Relaxed surfaces of LaMg2P2 (P-3m1)

Miller indices refer to the conventional cell with roughly a = 4.2 Å, c = 7.0 Å. A slab's termination, or an adsorbate's site, needn't be the most stable one. Unless it was free, the lattice is the bulk crystal's, which may come from another functional.

A (10-11) slab (5 La, 10 Mg and 10 P atoms), relaxed in PBEsol:
25
Lattice="4.2319 0 0 2.116 7.9184 0 0 0 30.5889" pbc="T T F"
Mg 2.116 1.688 8.064
P 4.232 0.427 8.497
P 2.116 4.075 8.934
La 4.232 6.152 8.959
Mg 4.232 2.866 9.791
Mg 4.232 0.036 11.051
P 4.232 6.701 11.797
La 2.116 4.514 12.035
P 4.232 2.349 12.298
Mg 2.116 1.118 13.032
Mg 4.232 6.235 14.318
P 2.116 5.005 15.047
La 4.232 2.829 15.294
P 2.116 0.654 15.542
Mg 2.116 7.342 16.271
Mg 2.116 4.541 17.557
P 4.232 3.31 18.291
La 2.116 1.144 18.554
P 2.116 6.876 18.792
Mg 4.232 5.623 19.538
Mg 4.232 2.793 20.798
La 2.116 7.425 21.63
P 2.116 1.584 21.655
P 4.232 5.232 22.092
Mg 2.116 3.971 22.525

A (0001) slab (2 La, 4 Mg and 4 P atoms), relaxed in PBEsol:
10
Lattice="4.2319 0 0 -2.116 3.665 0 0 0 27.7968" pbc="T T F"
Mg 2.116 1.222 7.933
P 0 2.443 8.547
La 0 0 10.399
P 2.116 1.222 12.203
Mg 0 2.443 12.96
Mg 2.116 1.222 14.837
P 0 2.443 15.594
La 0 0 17.398
P 2.116 1.222 19.25
Mg 0 2.443 19.864

A (10-12) slab (6 La, 12 Mg and 12 P atoms), relaxed in PBEsol:
30
Lattice="4.2319 0 0 0 10.1487 0 0 0 29.2397" pbc="T T F"
Mg 0 1.308 7.97
P 2.116 2.844 7.985
Mg 0 8.433 8.277
La 0 4.747 8.376
P 2.116 6.952 8.679
P 0 0.111 10.346
Mg 2.116 8.789 10.555
La 2.116 2.147 10.849
Mg 2.116 5.753 10.956
P 0 4.328 11.274
P 2.116 7.571 12.861
Mg 0 6.162 13.171
La 0 9.679 13.343
Mg 0 3.084 13.525
P 2.116 1.69 13.839
P 0 4.933 15.401
Mg 2.116 3.539 15.715
La 2.116 7.093 15.896
Mg 2.116 0.461 16.068
P 0 9.201 16.379
P 2.116 2.295 17.965
Mg 0 0.87 18.283
La 0 4.476 18.391
Mg 0 7.983 18.685
P 2.116 6.512 18.894
P 0 9.82 20.561
La 2.116 1.876 20.864
Mg 2.116 8.339 20.963
P 0 3.779 21.255
Mg 2.116 5.315 21.27

A (10-13) slab (6 La, 12 Mg and 12 P atoms), relaxed in PBEsol:
30
Lattice="4.2319 0 0 2.116 13.0444 0 0 0 27.2383" pbc="T T F"
Mg 4.232 0.385 8.012
P 2.116 1.813 7.999
La 4.232 3.659 8.78
Mg 4.232 7.264 9.332
P 2.116 5.73 9.462
Mg 4.232 10.234 9.6
P 2.116 11.699 9.862
La 2.116 0.584 10.729
P 4.232 2.668 11.539
Mg 2.116 4.137 11.483
Mg 2.116 7.229 11.646
P 4.232 8.706 11.736
La 2.116 10.623 12.655
Mg 4.232 1.015 13.517
P 4.232 12.619 13.584
Mg 4.232 4.138 13.721
P 2.116 5.579 13.655
La 4.232 7.575 14.583
P 2.116 9.491 15.502
Mg 4.232 10.968 15.592
P 4.232 2.485 15.7
Mg 2.116 1.015 15.755
La 2.116 4.568 16.51
P 4.232 6.498 17.376
Mg 2.116 7.963 17.639
P 4.232 12.467 17.777
Mg 2.116 10.933 17.906
La 4.232 1.493 18.458
P 2.116 3.34 19.239
Mg 4.232 4.768 19.226
